Relaxed structures: Fm-3m PbSe(110) on Fdd2 Au2O3(010)

3 cells of PbSe(110) on 4 of Au2O3(010), with [1-1-2] along [001]; the film is strained by +2.2% and −0.9% in the plane and −0.2% along its normal. The learned potential PET-MAD placed the film on the substrate, for up to three pairs of terminations. DFT then relaxed up to 6 Å on each side of the interface, with the rest of the substrate held and the rest of the film rigid, and the same atoms of each slab alone.

The interface (56 Au, 84 O, 33 Pb and 33 Se atoms), relaxed in r2SCAN+rVV10:
206
Lattice="-7.6936 0 0 0 -10.5419 0 0 0 60.48" pbc="T T F"
O -4.677 -7.88 7.886
O -0.831 -7.88 7.886
O -6.601 -2.609 7.886
O -2.754 -2.609 7.886
Au -7.131 -9.151 8.4
Au -3.284 -9.151 8.4
Au -5.208 -3.88 8.4
Au -1.361 -3.88 8.4
O -3.851 -5.275 8.667
O -0.004 -5.275 8.667
O -5.774 -0.004 8.667
O -1.927 -0.004 8.667
Au -5.006 -6.694 9.405
Au -1.159 -6.694 9.405
Au -6.929 -1.423 9.405
Au -3.083 -1.423 9.405
O -6.367 -8.088 10.027
O -2.52 -8.088 10.027
O -4.443 -2.818 10.027
O -0.597 -2.818 10.027
O -5.314 -5.454 11.041
O -1.467 -5.454 11.041
O -7.237 -0.183 11.041
O -3.391 -0.183 11.041
Au -5.818 -9.307 11.525
Au -1.972 -9.307 11.525
Au -3.895 -4.036 11.525
Au -0.048 -4.036 11.525
O -4.562 -7.913 12.113
O -0.716 -7.913 12.113
O -6.486 -2.642 12.113
O -2.639 -2.642 12.113
Au -5.796 -6.505 12.685
Au -1.95 -6.505 12.685
Au -3.873 -1.234 12.685
Au -0.026 -1.234 12.685
O -5.288 -10.35 13.161
O -1.442 -10.35 13.161
O -7.212 -5.079 13.161
O -3.365 -5.079 13.161
O -6.25 -7.715 14.26
O -2.403 -7.715 14.26
O -4.327 -2.444 14.26
O -0.48 -2.444 14.26
Au -4.83 -9.141 14.731
Au -0.983 -9.141 14.731
Au -6.753 -3.87 14.731
Au -2.907 -3.87 14.731
O -5.51 -5.271 15.318
O -1.663 -5.271 15.318
O -7.433 0 15.318
O -3.586 0 15.318
Au -6.753 -6.672 15.906
Au -2.907 -6.672 15.906
Au -4.83 -1.401 15.906
Au -0.983 -1.401 15.906
O -4.327 -8.098 16.377
O -0.48 -8.098 16.377
O -6.25 -2.827 16.377
O -2.403 -2.827 16.377
O -7.212 -5.463 17.475
O -3.365 -5.463 17.475
O -5.288 -0.192 17.475
O -1.442 -0.192 17.475
Au -3.868 -9.307 17.946
Au -0.021 -9.307 17.946
Au -5.792 -4.037 17.946
Au -1.945 -4.037 17.946
O -6.472 -7.907 18.534
O -2.625 -7.907 18.534
O -4.548 -2.635 18.534
O -0.701 -2.635 18.534
Au -3.868 -6.505 19.121
Au -0.021 -6.505 19.121
Au -5.792 -1.234 19.121
Au -1.945 -1.234 19.121
O -7.212 -10.35 19.592
O -3.365 -10.35 19.592
O -5.288 -5.079 19.592
O -1.442 -5.079 19.592
O -4.327 -7.715 20.691
O -0.48 -7.715 20.691
O -6.25 -2.444 20.691
O -2.403 -2.444 20.691
Au -6.753 -9.141 21.162
Au -2.907 -9.141 21.162
Au -4.83 -3.87 21.162
Au -0.983 -3.87 21.162
O -7.433 -5.271 21.749
O -3.586 -5.271 21.749
O -5.51 0 21.749
O -1.663 0 21.749
Au -4.83 -6.672 22.337
Au -0.983 -6.672 22.337
Au -6.753 -1.401 22.337
Au -2.907 -1.401 22.337
O -6.25 -8.098 22.808
O -2.403 -8.098 22.808
O -4.327 -2.827 22.808
O -0.48 -2.827 22.808
O -5.288 -5.463 23.906
O -1.442 -5.463 23.906
O -7.212 -0.192 23.906
O -3.365 -0.192 23.906
Au -5.803 -9.295 24.384
Au -1.945 -9.317 24.374
Au -3.86 -4.056 24.353
Au -0.043 -4.029 24.376
O -0.669 -7.945 24.924
O -2.639 -2.635 24.925
O -4.593 -7.883 24.988
O -6.507 -2.624 24.963
Au -1.907 -6.567 25.538
Au -3.872 -1.24 25.523
Au -0.054 -1.231 25.544
Au -5.832 -6.477 25.55
O -1.457 -10.354 26.04
O -5.28 -10.329 26.035
O -7.252 -5.057 26.029
O -3.338 -5.126 25.972
O -4.356 -2.475 27.005
O -2.34 -7.795 27.056
O -6.336 -7.662 27.099
O -0.592 -2.456 27.052
Au -2.982 -3.881 27.529
Au -1.024 -9.183 27.642
Au -4.928 -9.093 27.612
Au -6.856 -3.82 27.607
O -1.799 -5.26 28.248
O -3.721 -10.457 28.316
O -5.631 -5.214 28.295
O -7.605 -0.132 28.383
Au -4.981 -1.377 28.731
Au -6.908 -6.656 28.814
Au -3.186 -6.532 28.835
Au -1.263 -1.55 28.805
O -2.696 -2.884 29.204
O -0.418 -8.193 29.306
O -4.638 -7.944 29.3
O -6.287 -2.823 29.251
Pb -4.547 -4.23 30.254
Pb -6.581 -0.159 30.5
Se -7.344 -5.486 30.938
Se -4.655 -8.654 31.009
Se -1.528 -0.651 31.025
Pb -1.755 -7.45 31.066
Pb -0.796 -3.336 32.983
Pb -5.926 -6.875 33.128
Se -3.152 -5.209 33.124
Se -5.708 -1.658 33.057
Pb -3.319 -10.516 33.369
Se -0.517 -8.748 33.363
Se -7.122 -5.043 35.209
Pb -4.491 -3.52 35.174
Se -1.924 -1.706 35.213
Pb -6.968 -10.533 35.28
Pb -1.9 -6.919 35.256
Se -4.472 -8.708 35.356
Pb -3.195 -10.457 37.484
Se -0.63 -8.7 37.484
Pb -5.759 -6.943 37.484
Se -3.195 -5.186 37.484
Pb -0.63 -3.429 37.484
Se -5.759 -1.672 37.484
Pb -7.041 -10.457 39.652
Se -4.477 -8.7 39.652
Pb -1.912 -6.943 39.652
Se -7.041 -5.186 39.652
Pb -4.477 -3.429 39.652
Se -1.912 -1.672 39.652
Pb -3.195 -10.457 41.82
Se -0.63 -8.7 41.82
Pb -5.759 -6.943 41.82
Se -3.195 -5.186 41.82
Pb -0.63 -3.429 41.82
Se -5.759 -1.672 41.82
Pb -7.041 -10.457 43.988
Se -4.477 -8.7 43.988
Pb -1.912 -6.943 43.988
Se -7.041 -5.186 43.988
Pb -4.477 -3.429 43.988
Se -1.912 -1.672 43.988
Pb -3.195 -10.457 46.156
Se -0.63 -8.7 46.156
Pb -5.759 -6.943 46.156
Se -3.195 -5.186 46.156
Pb -0.63 -3.429 46.156
Se -5.759 -1.672 46.156
Pb -7.138 -10.512 48.235
Se -4.387 -8.651 48.24
Pb -2.009 -6.998 48.235
Se -6.951 -5.137 48.24
Pb -4.573 -3.484 48.235
Se -1.822 -1.623 48.24
Se -0.659 -8.696 50.623
Se -3.224 -5.182 50.623
Se -5.788 -1.668 50.623
Pb -3.215 -10.486 50.653
Pb -5.78 -6.972 50.653
Pb -0.65 -3.458 50.653
Pb -2.121 -7.063 52.541
Pb -4.685 -3.549 52.541
Pb -7.25 -0.035 52.541
Se -4.401 -8.67 52.592
Se -6.965 -5.156 52.592
Se -1.836 -1.642 52.592

The strained slab of Fm-3m PbSe(110) alone (33 Pb and 33 Se atoms), relaxed in r2SCAN+rVV10:
66
Lattice="-7.6936 0 0 0 -10.5419 0 0 0 34.56" pbc="T T F"
Se -4.366 -8.698 6.511
Se -6.928 -5.188 6.515
Se -1.798 -1.672 6.516
Pb -2.089 -7.089 6.56
Pb -4.653 -3.575 6.562
Pb -7.219 -0.06 6.556
Pb -3.179 -10.511 8.454
Se -0.628 -8.726 8.474
Pb -5.743 -6.999 8.453
Se -3.191 -5.212 8.474
Pb -0.613 -3.485 8.454
Se -5.753 -1.696 8.473
Pb -7.099 -10.534 10.857
Se -4.342 -8.673 10.859
Pb -1.972 -7.019 10.858
Se -6.907 -5.16 10.858
Pb -4.536 -3.506 10.858
Se -1.779 -1.646 10.859
Pb -3.151 -10.476 12.94
Se -0.587 -8.719 12.94
Pb -5.716 -6.962 12.94
Se -3.151 -5.205 12.94
Pb -0.587 -3.448 12.94
Se -5.716 -1.691 12.94
Pb -6.998 -10.476 15.109
Se -4.434 -8.719 15.109
Pb -1.869 -6.962 15.109
Se -6.998 -5.205 15.109
Pb -4.434 -3.448 15.109
Se -1.869 -1.691 15.109
Pb -3.151 -10.476 17.277
Se -0.587 -8.719 17.277
Pb -5.716 -6.962 17.277
Se -3.151 -5.205 17.277
Pb -0.587 -3.448 17.277
Se -5.716 -1.691 17.277
Pb -6.998 -10.476 19.445
Se -4.434 -8.719 19.445
Pb -1.869 -6.962 19.445
Se -6.998 -5.205 19.445
Pb -4.434 -3.448 19.445
Se -1.869 -1.691 19.445
Pb -3.151 -10.476 21.613
Se -0.587 -8.719 21.613
Pb -5.716 -6.962 21.613
Se -3.151 -5.205 21.613
Pb -0.587 -3.448 21.613
Se -5.716 -1.691 21.613
Pb -7.095 -10.532 23.692
Se -4.343 -8.671 23.697
Pb -1.966 -7.018 23.692
Se -6.908 -5.157 23.697
Pb -4.53 -3.504 23.692
Se -1.779 -1.643 23.697
Pb -3.172 -10.506 26.109
Se -0.616 -8.716 26.08
Pb -5.736 -6.992 26.109
Se -3.181 -5.202 26.08
Pb -0.607 -3.478 26.109
Se -5.745 -1.688 26.08
Se -4.358 -8.69 28.049
Pb -2.078 -7.082 27.998
Se -6.922 -5.176 28.049
Pb -4.642 -3.569 27.998
Se -1.793 -1.662 28.049
Pb -7.207 -0.055 27.998
